Relaxed structures from a DFT study of Ru substituting for Al at the coincidence interface of RuAl(110) with Ta-terminated WC-type TaN(0001)

They can include metastable forms and reference structures, such as a clean host or a free molecule. Learned potentials proposed many of the starting structures, and made any amorphous part.

A periodic cell (Al71N60Ru73Ta80), relaxed in r2SCAN with the first 64 atoms held:
284
Lattice="5.9655 8.4365 0 -11.931 8.4365 0 0.6049 -0.4314 24.0188" pbc="T T T"
Ru -0.198 3.877 0.05
Ru 2.674 3.873 0.046
Ru -9.371 7.977 0.029
Ru 2.785 8.096 0.05
Ru 5.657 8.091 0.046
Ru -6.388 12.195 0.029
Ru -3.021 3.96 0.136
Ru -6.536 7.944 0.085
Ru -0.039 8.178 0.136
Ru -3.553 12.163 0.085
Al -7.869 5.762 0.229
Al -4.887 9.981 0.229
Al 1.196 1.733 0.281
Al -4.742 5.963 0.293
Al 4.179 5.951 0.281
Al -1.648 6.105 0.28
Al -1.759 10.181 0.293
Al 1.334 10.323 0.28
Al -1.744 1.773 0.514
Al 1.239 5.992 0.514
Al -7.832 10.123 0.498
Al -4.849 14.341 0.498
N -7.121 5.087 20.329
N -4.138 9.305 20.329
N 0.288 2.91 20.411
N 2.993 4.179 20.408
N -2.124 4.574 20.388
N 0.577 5.854 20.417
N -4.454 6.329 20.361
N -9.497 6.762 20.38
N 3.271 7.128 20.411
N -1.829 7.568 20.38
N -6.803 8.029 20.374
N 5.976 8.397 20.408
N 0.858 8.792 20.388
N -9.223 9.69 20.395
N 3.56 10.072 20.417
N -1.472 10.547 20.361
N -6.514 10.981 20.38
N 1.154 11.786 20.38
N -3.82 12.247 20.374
N -6.24 13.908 20.395
Ta -5.48 4.962 21.841
Ta -7.744 6.663 21.811
Ta -5.074 7.925 21.828
Ta -2.498 9.18 21.841
Ta -4.761 10.881 21.811
Ta -2.091 12.143 21.828
Ta -0.699 1.495 21.908
Ta 2.005 2.802 21.868
Ta -3.192 3.158 21.86
Ta -0.463 4.375 21.855
Ta 2.284 5.713 21.908
Ta -2.798 6.119 21.855
Ta 4.987 7.02 21.868
Ta -0.21 7.376 21.86
Ta -10.173 8.265 21.854
Ta 2.52 8.593 21.855
Ta -7.499 9.578 21.879
Ta 0.185 10.337 21.855
Ta -7.19 12.484 21.854
Ta -4.517 13.796 21.879
Ru -2.602 7.623 24.012
Ru 0.381 11.841 24.012
Al -4.732 3.879 2.29
Ru -6.276 5.931 2.283
Ru -3.237 5.97 2.32
Al -10.751 8.015 2.334
Al -4.769 8.021 2.269
Al -1.749 8.097 2.289
Ru -6.258 10.114 2.333
Ru -3.293 10.147 2.282
Ru -0.254 10.189 2.321
Al -7.771 12.234 2.335
Al -1.786 12.239 2.267
Ru -3.276 14.332 2.334
Ru -0.24 1.737 2.41
Al -1.713 3.86 2.392
Al 1.215 3.877 2.358
Ru -0.283 5.986 2.386
Ru 2.742 5.956 2.409
Al -7.811 8.028 2.361
Al 1.269 8.079 2.391
Al 4.199 8.095 2.358
Ru -9.305 10.16 2.39
Ru 2.699 10.206 2.387
Al -4.825 12.245 2.357
Ru -6.32 14.378 2.39
Al -7.739 5.926 4.446
Al -4.754 5.938 4.434
Ru -9.251 8.043 4.434
Ru -6.242 8.031 4.411
Ru -3.259 8.047 4.411
Al -4.755 10.144 4.444
Al -1.773 10.156 4.433
Ru -6.263 12.258 4.427
Ru -3.257 12.25 4.408
Ru -0.275 12.265 4.411
Al -1.766 1.742 4.515
Al 1.201 1.735 4.538
Ru -3.257 3.847 4.458
Ru 2.699 3.838 4.46
Ru -0.279 3.855 4.484
Al -1.77 5.956 4.506
Al 1.216 5.96 4.517
Al 4.185 5.952 4.535
Ru -0.276 8.063 4.456
Ru 2.706 8.071 4.484
Ru 5.685 8.06 4.463
Al -7.74 10.146 4.457
Al 1.213 10.173 4.508
Al -4.757 14.366 4.459
Al -7.742 8.037 6.488
Al -4.748 8.029 6.523
Al -1.771 12.25 6.526
Al -7.705 12.282 6.531
Al -4.754 12.256 6.484
Ru -0.282 1.751 6.628
Al -4.75 3.818 6.556
Al -1.761 3.846 6.622
Al 1.2 3.848 6.574
Ru -6.251 5.92 6.55
Ru -3.266 5.926 6.594
Ru -0.273 5.948 6.638
Ru 2.704 5.952 6.624
Al -1.768 8.035 6.553
Al -10.701 8.067 6.554
Al 1.211 8.064 6.608
Al 4.196 8.066 6.572
Ru -6.24 10.142 6.558
Ru -3.269 10.137 6.551
Ru -0.288 10.147 6.592
Ru -9.199 10.18 6.579
Ru 2.716 10.174 6.634
Ru -6.218 14.395 6.578
Ru -3.261 14.364 6.561
Ru 2.711 3.865 8.639
Al -4.819 5.904 8.645
Ru -9.162 8.038 8.64
Ru -6.293 8.03 8.613
Al -1.843 10.129 8.644
Ru -6.191 12.264 8.624
Ru -3.322 12.253 8.619
Al 1.294 1.734 8.659
Al -7.746 5.889 8.668
Al 4.272 5.966 8.652
Ru -3.26 7.991 8.673
Ru 2.746 8.094 8.739
Ru 5.7 8.092 8.67
Al -4.763 10.11 8.671
Al 1.205 10.132 8.747
Al -7.705 10.179 8.676
Ru -0.279 12.212 8.673
Al -4.732 14.407 8.68
Al -1.728 1.781 8.77
Ru -3.267 3.825 8.755
Ru -0.181 3.859 8.819
Al -1.763 5.9 8.761
Al 1.244 5.993 8.755
Ru -0.304 8.045 8.753
Al -4.826 8.003 10.512
Al -10.673 8.073 10.526
Al -1.852 12.223 10.511
Al -7.695 12.307 10.51
Al -7.687 8.018 10.734
Al 1.215 8.103 10.749
Al -4.746 12.267 10.735
Al -4.87 3.642 10.788
Al -1.739 3.86 10.771
Al -1.889 7.859 10.789
Al 4.367 8.247 10.773
Ru 0.02 1.856 10.927
Ru -3.547 5.832 10.929
Ru 2.964 6.135 10.883
Ru -9.12 10.124 10.946
Ru -0.568 10.053 10.93
Ru 1.559 3.988 10.988
Ru -6.37 5.84 10.987
Ru -0.143 5.933 11.037
Ru -3.395 10.074 10.988
Ru -6.263 10.189 10.974
Ru -6.164 14.408 10.989
Ru -3.279 14.4 10.977
Ru 2.771 10.159 11.05
Ta -5.121 7.892 13.148
Ta -10.253 8.252 13.146
Ta -2.134 12.11 13.149
Ta -7.285 12.466 13.148
Ta -0.819 1.468 13.204
Ta 1.868 2.715 13.196
Ta -3.095 3.267 13.217
Ta -0.443 4.442 13.226
Ta -5.363 4.97 13.223
Ta 2.142 5.673 13.203
Ta -2.689 6.225 13.213
Ta -7.793 6.585 13.182
Ta 4.884 6.904 13.205
Ta -0.123 7.484 13.21
Ta 2.565 8.635 13.204
Ta -2.385 9.194 13.22
Ta -7.574 9.558 13.169
Ta 0.291 10.442 13.209
Ta -4.818 10.802 13.177
Ta -4.571 13.775 13.171
N 2.94 4.172 14.65
N -7.116 5.079 14.646
N -6.844 8.012 14.635
N 5.936 8.387 14.644
N -4.136 9.298 14.645
N -9.259 9.659 14.65
N -6.564 10.942 14.632
N -3.861 12.231 14.634
N -6.287 13.88 14.643
N -3.578 15.154 14.634
N 0.247 2.886 14.681
N -4.742 3.389 14.712
N -2.085 4.63 14.706
N 0.549 5.876 14.691
N -4.424 6.34 14.657
N 3.239 7.107 14.684
N -1.763 7.609 14.713
N 0.906 8.848 14.69
N 3.531 10.088 14.687
N -1.44 10.558 14.656
Ta -0.713 1.501 16.098
Ta 1.974 2.771 16.084
Ta -3.078 3.216 16.106
Ta -0.408 4.462 16.106
Ta -5.451 4.926 16.087
Ta 2.269 5.722 16.097
Ta -2.77 6.185 16.097
Ta -7.844 6.607 16.063
Ta 4.956 6.992 16.084
Ta -0.096 7.437 16.104
Ta -5.152 7.882 16.054
Ta -10.25 8.264 16.058
Ta 2.577 8.68 16.1
Ta -2.469 9.145 16.086
Ta -7.554 9.544 16.064
Ta 0.215 10.401 16.094
Ta -4.862 10.827 16.061
Ta -2.169 12.099 16.054
Ta -7.271 12.483 16.06
Ta -4.573 13.762 16.066
N 0.289 2.91 17.542
N 2.98 4.186 17.531
N -2.09 4.613 17.542
N -7.147 5.061 17.503
N 0.592 5.868 17.544
N -4.463 6.33 17.516
N 3.273 7.129 17.541
N -1.785 7.58 17.533
N -6.844 8.018 17.504
N 5.964 8.403 17.531
N 0.894 8.831 17.539
N -4.165 9.28 17.503
N -9.242 9.676 17.519
N 3.575 10.085 17.544
N -1.48 10.548 17.515
N -6.558 10.956 17.509
N 1.198 11.797 17.533
N -3.861 12.236 17.504
N -6.26 13.894 17.52
N -3.575 15.174 17.509
Ta -7.834 6.616 18.939
Ta -5.148 7.881 18.942
Ta -4.852 10.834 18.938
Ta -2.165 12.099 18.942
Ta -0.703 1.505 18.996
Ta 1.989 2.781 18.975
Ta -3.091 3.194 18.979
Ta -0.408 4.459 18.984
Ta -5.454 4.919 18.954
Ta 2.279 5.723 18.996
Ta -2.782 6.163 18.968
Ta 4.972 6.999 18.975
Ta -0.108 7.413 18.978
Ta -10.231 8.283 18.962
Ta 2.575 8.678 18.983
Ta -2.471 9.138 18.954
Ta -7.537 9.562 18.966
Ta 0.2 10.381 18.967
Ta -7.249 12.501 18.962
Ta -4.555 13.78 18.966

A periodic cell (Al71N60Ru73Ta80), relaxed in r2SCAN with the first 64 atoms held:
284
Lattice="5.9655 8.4365 0 -11.931 8.4365 0 0.6049 -0.4314 24.0188" pbc="T T T"
Ru -0.198 3.877 0.05
Ru 2.674 3.873 0.046
Ru -9.371 7.977 0.029
Ru 2.785 8.096 0.05
Ru 5.657 8.091 0.046
Ru -6.388 12.195 0.029
Ru -3.021 3.96 0.136
Ru -6.536 7.944 0.085
Ru -0.039 8.178 0.136
Ru -3.553 12.163 0.085
Al -7.869 5.762 0.229
Al -4.887 9.981 0.229
Al 1.196 1.733 0.281
Al -4.742 5.963 0.293
Al 4.179 5.951 0.281
Al -1.648 6.105 0.28
Al -1.759 10.181 0.293
Al 1.334 10.323 0.28
Al -1.744 1.773 0.514
Al 1.239 5.992 0.514
Al -7.832 10.123 0.498
Al -4.849 14.341 0.498
N -7.121 5.087 20.329
N -4.138 9.305 20.329
N 0.288 2.91 20.411
N 2.993 4.179 20.408
N -2.124 4.574 20.388
N 0.577 5.854 20.417
N -4.454 6.329 20.361
N -9.497 6.762 20.38
N 3.271 7.128 20.411
N -1.829 7.568 20.38
N -6.803 8.029 20.374
N 5.976 8.397 20.408
N 0.858 8.792 20.388
N -9.223 9.69 20.395
N 3.56 10.072 20.417
N -1.472 10.547 20.361
N -6.514 10.981 20.38
N 1.154 11.786 20.38
N -3.82 12.247 20.374
N -6.24 13.908 20.395
Ta -5.48 4.962 21.841
Ta -7.744 6.663 21.811
Ta -5.074 7.925 21.828
Ta -2.498 9.18 21.841
Ta -4.761 10.881 21.811
Ta -2.091 12.143 21.828
Ta -0.699 1.495 21.908
Ta 2.005 2.802 21.868
Ta -3.192 3.158 21.86
Ta -0.463 4.375 21.855
Ta 2.284 5.713 21.908
Ta -2.798 6.119 21.855
Ta 4.987 7.02 21.868
Ta -0.21 7.376 21.86
Ta -10.173 8.265 21.854
Ta 2.52 8.593 21.855
Ta -7.499 9.578 21.879
Ta 0.185 10.337 21.855
Ta -7.19 12.484 21.854
Ta -4.517 13.796 21.879
Ru -2.602 7.623 24.012
Ru 0.381 11.841 24.012
Al -4.75 3.877 2.288
Ru -6.292 5.928 2.284
Ru -3.252 5.968 2.321
Al -10.765 8.011 2.339
Al -4.788 8.018 2.271
Al -1.768 8.095 2.289
Ru -6.273 10.109 2.339
Ru -3.31 10.146 2.283
Ru -0.269 10.187 2.319
Al -7.782 12.23 2.338
Al -1.805 12.236 2.27
Ru -3.289 14.329 2.338
Ru -0.251 1.733 2.414
Al -1.728 3.857 2.389
Al 1.202 3.874 2.357
Ru -0.297 5.984 2.384
Ru 2.73 5.951 2.41
Al -7.83 8.025 2.365
Al 1.252 8.076 2.389
Al 4.186 8.092 2.359
Ru -9.317 10.156 2.391
Ru 2.687 10.202 2.384
Al -4.846 12.243 2.363
Ru -6.332 14.375 2.391
Ru -3.286 3.843 4.449
Al -4.788 5.935 4.433
Ru -9.28 8.034 4.447
Ru -6.277 8.027 4.419
Ru -3.292 8.043 4.412
Ru -0.306 8.06 4.45
Al -1.803 10.152 4.432
Ru -3.29 12.247 4.416
Ru -6.297 12.253 4.442
Ru -0.309 12.263 4.41
Al -1.79 1.733 4.516
Al 1.174 1.726 4.548
Ru -0.307 3.844 4.482
Ru 2.674 3.826 4.463
Al -7.772 5.923 4.454
Al 1.189 5.95 4.506
Al 4.157 5.946 4.537
Al -1.8 5.952 4.501
Ru 2.675 8.068 4.476
Ru 5.66 8.05 4.467
Al -7.775 10.138 4.469
Al -4.789 10.141 4.453
Al 1.18 10.171 4.498
Al -4.787 14.356 4.466
Al -4.793 3.817 6.54
Al -7.798 8.024 6.521
Al -4.802 8.025 6.535
Al -1.809 8.031 6.55
Al -4.798 12.244 6.498
Al -1.814 12.245 6.525
Ru -0.322 1.722 6.644
Al -1.81 3.838 6.6
Al 1.173 3.833 6.564
Ru -6.296 5.916 6.555
Ru -3.311 5.927 6.584
Ru -0.308 5.947 6.622
Ru 2.652 5.949 6.614
Al -10.739 8.05 6.573
Al 1.171 8.06 6.599
Al 4.145 8.055 6.56
Ru -9.249 10.145 6.604
Ru -6.295 10.13 6.571
Ru -3.31 10.13 6.553
Ru -0.327 10.144 6.587
Ru 2.667 10.168 6.619
Al -7.768 12.269 6.553
Ru -6.262 14.389 6.588
Ru -3.307 14.36 6.581
Al -4.873 5.912 8.646
Al 4.204 5.932 8.633
Ru -6.377 8.021 8.64
Al -1.878 10.113 8.647
Ru -6.253 12.223 8.639
Ru -3.359 12.228 8.629
Al 1.236 1.732 8.695
Al -1.817 1.776 8.749
Ru -3.339 3.835 8.73
Ru -0.297 3.868 8.725
Ru 2.654 3.854 8.663
Al -7.8 5.885 8.672
Al -1.824 5.915 8.738
Ru -3.314 7.989 8.671
Ru -0.341 8.039 8.739
Ru 2.699 8.072 8.72
Ru 5.65 8.086 8.674
Al -7.785 10.148 8.699
Al -4.811 10.091 8.67
Al 1.164 10.125 8.742
Ru -0.323 12.209 8.66
Al -4.793 14.356 8.695
Al 1.196 5.984 8.759
Ru -9.314 8.013 8.767
Al -4.882 7.996 10.511
Al -7.784 12.212 10.54
Al -1.871 12.188 10.509
Al -1.825 3.893 10.732
Al 1.203 8.069 10.74
Al -4.777 12.221 10.736
Al -4.918 3.649 10.783
Al 1.315 4 10.768
Al -1.928 7.861 10.785
Al -7.805 8.043 10.782
Al 4.274 8.229 10.77
Ru -0.109 1.915 10.88
Ru -3.585 5.838 10.931
Ru 2.946 6.058 10.904
Ru -10.918 7.968 10.85
Ru -0.584 10.039 10.932
Ru -6.27 14.257 10.905
Ru -3.296 14.336 10.939
Ru -6.42 5.858 10.994
Ru -0.25 5.941 11.038
Ru -3.427 10.051 10.991
Ru -9.217 10.166 11.001
Ru -6.295 10.154 10.973
Ru 2.715 10.169 11.03
Ta -2.128 12.117 13.144
Ta -7.246 12.492 13.147
Ta -4.558 13.807 13.142
Ta -0.763 1.471 13.207
Ta 1.949 2.736 13.216
Ta -3.082 3.254 13.206
Ta -0.407 4.428 13.204
Ta -5.349 4.97 13.223
Ta 2.195 5.706 13.207
Ta -2.68 6.218 13.204
Ta -7.763 6.58 13.193
Ta 4.958 6.936 13.18
Ta -0.105 7.484 13.207
Ta -5.098 7.898 13.151
Ta -10.177 8.301 13.183
Ta 2.588 8.644 13.197
Ta -2.365 9.189 13.223
Ta -7.524 9.578 13.186
Ta 0.305 10.445 13.204
Ta -4.798 10.804 13.188
N -7.1 5.081 14.649
N -9.517 6.733 14.64
N -6.816 8.018 14.64
N 5.979 8.399 14.646
N -4.116 9.301 14.649
N -6.534 10.951 14.643
N -3.843 12.239 14.627
N -6.256 13.897 14.631
N 0.278 2.894 14.679
N -4.726 3.391 14.706
N 2.983 4.188 14.653
N -2.06 4.629 14.69
N 0.565 5.875 14.678
N -4.406 6.34 14.655
N 3.268 7.107 14.663
N -1.745 7.609 14.707
N 0.926 8.85 14.684
N -9.231 9.7 14.673
N 3.56 10.091 14.668
N -1.424 10.56 14.652
Ta -0.692 1.507 16.095
Ta 1.995 2.788 16.093
Ta -3.061 3.217 16.098
Ta -0.39 4.467 16.099
Ta -5.435 4.926 16.086
Ta 2.29 5.729 16.094
Ta -2.753 6.184 16.092
Ta -7.826 6.613 16.067
Ta 4.979 7.002 16.075
Ta -0.079 7.438 16.098
Ta -5.134 7.883 16.056
Ta -10.226 8.276 16.076
Ta 2.597 8.683 16.093
Ta -2.453 9.146 16.086
Ta -7.533 9.556 16.076
Ta 0.23 10.403 16.091
Ta -4.843 10.834 16.065
Ta -2.154 12.102 16.052
Ta -7.246 12.495 16.062
Ta -4.551 13.772 16.059
N 0.302 2.915 17.541
N -4.755 3.361 17.529
N 2.995 4.194 17.533
N -2.078 4.614 17.536
N -7.135 5.063 17.504
N 0.605 5.871 17.541
N -4.451 6.33 17.515
N -9.526 6.74 17.513
N 3.287 7.134 17.536
N -1.773 7.58 17.53
N -6.83 8.021 17.508
N 5.975 8.409 17.532
N 0.907 8.833 17.534
N -4.152 9.283 17.504
N -9.226 9.685 17.527
N 3.588 10.088 17.539
N -1.468 10.55 17.513
N -6.543 10.963 17.512
N -3.849 12.241 17.503
N -6.244 13.903 17.516
Ta -7.827 6.618 18.94
Ta -5.141 7.882 18.943
Ta -4.844 10.837 18.939
Ta -2.159 12.101 18.941
Ta -0.697 1.508 18.995
Ta 1.996 2.785 18.977
Ta -3.085 3.195 18.976
Ta -0.402 4.461 18.982
Ta -5.448 4.919 18.953
Ta 2.286 5.727 18.994
Ta -2.776 6.163 18.966
Ta 4.979 7.002 18.973
Ta -0.102 7.414 18.976
Ta -10.224 8.286 18.966
Ta 2.582 8.679 18.98
Ta -2.465 9.138 18.953
Ta -7.53 9.565 18.97
Ta 0.206 10.381 18.965
Ta -7.241 12.505 18.963
Ta -4.548 13.783 18.965

A periodic cell (Al71N60Ru73Ta80), relaxed in r2SCAN with the first 64 atoms held:
284
Lattice="5.9655 8.4365 0 -11.931 8.4365 0 0.6049 -0.4314 24.0188" pbc="T T T"
Ru -0.198 3.877 0.05
Ru 2.674 3.873 0.046
Ru -9.371 7.977 0.029
Ru 2.785 8.096 0.05
Ru 5.657 8.091 0.046
Ru -6.388 12.195 0.029
Ru -3.021 3.96 0.136
Ru -6.536 7.944 0.085
Ru -0.039 8.178 0.136
Ru -3.553 12.163 0.085
Al -7.869 5.762 0.229
Al -4.887 9.981 0.229
Al 1.196 1.733 0.281
Al -4.742 5.963 0.293
Al 4.179 5.951 0.281
Al -1.648 6.105 0.28
Al -1.759 10.181 0.293
Al 1.334 10.323 0.28
Al -1.744 1.773 0.514
Al 1.239 5.992 0.514
Al -7.832 10.123 0.498
Al -4.849 14.341 0.498
N -7.121 5.087 20.329
N -4.138 9.305 20.329
N 0.288 2.91 20.411
N 2.993 4.179 20.408
N -2.124 4.574 20.388
N 0.577 5.854 20.417
N -4.454 6.329 20.361
N -9.497 6.762 20.38
N 3.271 7.128 20.411
N -1.829 7.568 20.38
N -6.803 8.029 20.374
N 5.976 8.397 20.408
N 0.858 8.792 20.388
N -9.223 9.69 20.395
N 3.56 10.072 20.417
N -1.472 10.547 20.361
N -6.514 10.981 20.38
N 1.154 11.786 20.38
N -3.82 12.247 20.374
N -6.24 13.908 20.395
Ta -5.48 4.962 21.841
Ta -7.744 6.663 21.811
Ta -5.074 7.925 21.828
Ta -2.498 9.18 21.841
Ta -4.761 10.881 21.811
Ta -2.091 12.143 21.828
Ta -0.699 1.495 21.908
Ta 2.005 2.802 21.868
Ta -3.192 3.158 21.86
Ta -0.463 4.375 21.855
Ta 2.284 5.713 21.908
Ta -2.798 6.119 21.855
Ta 4.987 7.02 21.868
Ta -0.21 7.376 21.86
Ta -10.173 8.265 21.854
Ta 2.52 8.593 21.855
Ta -7.499 9.578 21.879
Ta 0.185 10.337 21.855
Ta -7.19 12.484 21.854
Ta -4.517 13.796 21.879
Ru -2.602 7.623 24.012
Ru 0.381 11.841 24.012
Al -4.73 3.89 2.289
Ru -6.273 5.943 2.284
Ru -3.235 5.983 2.321
Al -10.745 8.026 2.336
Al -4.766 8.033 2.272
Al -1.749 8.109 2.288
Ru -6.255 10.127 2.336
Ru -3.291 10.161 2.283
Ru -0.25 10.201 2.318
Al -7.762 12.244 2.335
Al -1.782 12.251 2.272
Ru -3.271 14.346 2.337
Ru -0.235 1.748 2.41
Al -1.71 3.872 2.387
Al 1.22 3.888 2.356
Ru -0.28 5.999 2.386
Ru 2.748 5.967 2.409
Al -7.804 8.04 2.367
Al 1.276 8.091 2.384
Al 4.204 8.106 2.358
Ru -9.299 10.173 2.393
Ru 2.704 10.218 2.385
Al -4.823 12.258 2.366
Ru -6.315 14.392 2.393
Al -4.749 5.964 4.443
Ru -9.242 8.063 4.442
Ru -6.234 8.056 4.418
Ru -3.255 8.072 4.412
Ru -0.263 8.088 4.444
Al -1.763 10.181 4.43
Ru -6.262 12.279 4.44
Ru -3.251 12.272 4.414
Ru -0.269 12.296 4.415
Al -1.759 1.762 4.513
Al 1.209 1.756 4.539
Ru -3.248 3.875 4.453
Ru -0.272 3.876 4.479
Ru 2.711 3.858 4.46
Al -7.728 5.952 4.455
Al -1.767 5.982 4.506
Al 1.226 5.979 4.509
Al 4.192 5.974 4.539
Ru 2.713 8.094 4.478
Ru 5.695 8.077 4.462
Al -7.731 10.167 4.467
Al -4.752 10.17 4.451
Al 1.221 10.203 4.497
Al -4.748 14.384 4.466
Al -4.737 3.861 6.544
Al -7.717 8.078 6.508
Al -4.749 8.073 6.532
Al -1.739 8.073 6.53
Al -4.743 12.291 6.492
Al -1.757 12.29 6.522
Ru -0.275 1.772 6.62
Al -1.769 3.879 6.603
Al 1.224 3.873 6.564
Ru -6.237 5.975 6.577
Ru -3.257 5.981 6.61
Ru -0.258 5.979 6.62
Ru 2.708 5.989 6.62
Al -10.691 8.096 6.563
Al 1.219 8.092 6.599
Al 4.205 8.094 6.57
Ru -9.193 10.201 6.584
Ru -6.232 10.173 6.58
Ru -3.255 10.162 6.553
Ru -0.266 10.188 6.58
Ru 2.718 10.203 6.624
Al -7.713 12.312 6.556
Ru -6.21 14.421 6.584
Ru -3.244 14.406 6.569
Ru -9.127 8.091 8.649
Al -1.811 10.187 8.609
Ru -6.178 12.316 8.643
Ru -3.288 12.328 8.615
Al 1.3 1.772 8.666
Ru -0.234 3.883 8.722
Ru 2.72 3.905 8.666
Al -4.806 5.941 8.677
Al -1.751 5.93 8.738
Al -7.713 5.962 8.681
Al 4.272 6.003 8.664
Ru -3.249 8.028 8.67
Ru -6.206 8.097 8.732
Ru -0.301 8.075 8.732
Ru 2.739 8.109 8.727
Ru 5.711 8.123 8.671
Al -7.698 10.234 8.685
Al -4.733 10.199 8.664
Al 1.211 10.156 8.745
Ru -0.257 12.258 8.663
Al -4.713 14.461 8.687
Al -1.739 1.791 8.76
Ru -3.273 3.85 8.75
Al 1.24 6.015 8.76
Al -10.653 8.128 10.528
Al -1.794 12.331 10.509
Al -7.696 12.375 10.53
Al -1.727 3.854 10.739
Al 1.224 8.096 10.742
Al -4.712 12.336 10.737
Al -4.863 3.66 10.783
Al 1.367 4.009 10.77
Al -1.857 7.869 10.782
Al -7.68 8.086 10.789
Ru -4.686 8.173 10.752
Al 4.347 8.234 10.771
Ru -0.012 1.871 10.919
Ru -3.51 5.833 10.916
Ru 2.955 6.109 10.92
Ru -0.566 10.086 10.905
Ru -3.28 10.229 10.859
Ru -6.316 5.906 10.998
Ru -0.198 5.946 11.037
Ru -9.105 10.221 10.994
Ru 2.778 10.174 11.042
Ru -6.242 10.282 10.976
Ru -6.133 14.454 10.993
Ru -3.253 14.461 10.985
Ta -4.82 10.786 13.146
Ta -2.175 12.086 13.139
Ta -0.807 1.469 13.209
Ta 1.918 2.695 13.211
Ta -3.093 3.253 13.207
Ta -0.415 4.427 13.204
Ta -5.392 4.922 13.223
Ta 2.174 5.687 13.211
Ta -2.711 6.214 13.21
Ta -7.826 6.577 13.195
Ta 4.895 6.911 13.212
Ta -0.124 7.482 13.206
Ta -5.195 7.805 13.154
Ta -10.261 8.257 13.154
Ta 2.563 8.639 13.204
Ta -2.432 9.163 13.196
Ta -7.562 9.562 13.196
Ta 0.271 10.423 13.197
Ta -7.268 12.469 13.153
Ta -4.571 13.773 13.185
N -7.134 5.057 14.649
N -4.161 9.265 14.628
N -1.455 10.537 14.636
N -6.559 10.931 14.636
N -3.869 12.216 14.634
N -3.581 15.15 14.644
N 0.253 2.881 14.679
N -4.748 3.371 14.706
N 2.956 4.168 14.652
N -2.077 4.622 14.687
N 0.546 5.868 14.68
N -4.437 6.315 14.659
N 3.234 7.098 14.68
N -1.772 7.595 14.699
N -6.868 8.002 14.663
N 5.937 8.385 14.652
N 0.903 8.838 14.689
N -9.264 9.667 14.653
N 3.531 10.083 14.681
N -6.28 13.884 14.651
Ta -0.714 1.499 16.098
Ta 1.972 2.773 16.089
Ta -3.081 3.208 16.099
Ta -0.408 4.458 16.099
Ta -5.457 4.911 16.085
Ta 2.268 5.717 16.098
Ta -2.774 6.172 16.09
Ta -7.851 6.597 16.071
Ta 4.955 6.99 16.089
Ta -0.1 7.428 16.097
Ta -5.161 7.868 16.061
Ta -10.254 8.261 16.066
Ta 2.574 8.675 16.099
Ta -2.477 9.132 16.071
Ta -7.56 9.54 16.075
Ta 0.207 10.388 16.088
Ta -4.865 10.813 16.053
Ta -2.176 12.084 16.05
Ta -7.268 12.48 16.063
Ta -4.576 13.755 16.071
N 0.288 2.908 17.541
N 2.98 4.183 17.533
N -2.091 4.608 17.537
N 0.59 5.864 17.541
N -4.465 6.319 17.516
N 3.27 7.126 17.541
N -1.789 7.574 17.526
N -6.849 8.011 17.511
N 5.962 8.401 17.534
N 0.891 8.826 17.535
N -4.166 9.274 17.499
N -9.245 9.674 17.524
N 3.573 10.082 17.542
N -1.484 10.538 17.509
N -6.558 10.952 17.51
N 1.195 11.789 17.529
N -3.865 12.227 17.503
N -1.186 13.488 17.504
N -6.261 13.891 17.523
N -3.579 15.169 17.513
Ta -7.836 6.612 18.941
Ta -5.149 7.877 18.942
Ta -2.473 9.134 18.949
Ta -4.852 10.831 18.937
Ta -2.167 12.094 18.94
Ta -0.705 1.504 18.996
Ta 1.988 2.78 18.977
Ta -3.092 3.192 18.976
Ta -0.409 4.458 18.982
Ta -5.456 4.914 18.953
Ta 2.278 5.722 18.996
Ta -2.784 6.159 18.965
Ta 4.971 6.998 18.976
Ta -0.11 7.41 18.975
Ta -10.233 8.281 18.965
Ta 2.573 8.676 18.982
Ta -7.538 9.559 18.97
Ta 0.198 10.377 18.964
Ta -7.249 12.499 18.964
Ta -4.556 13.776 18.968
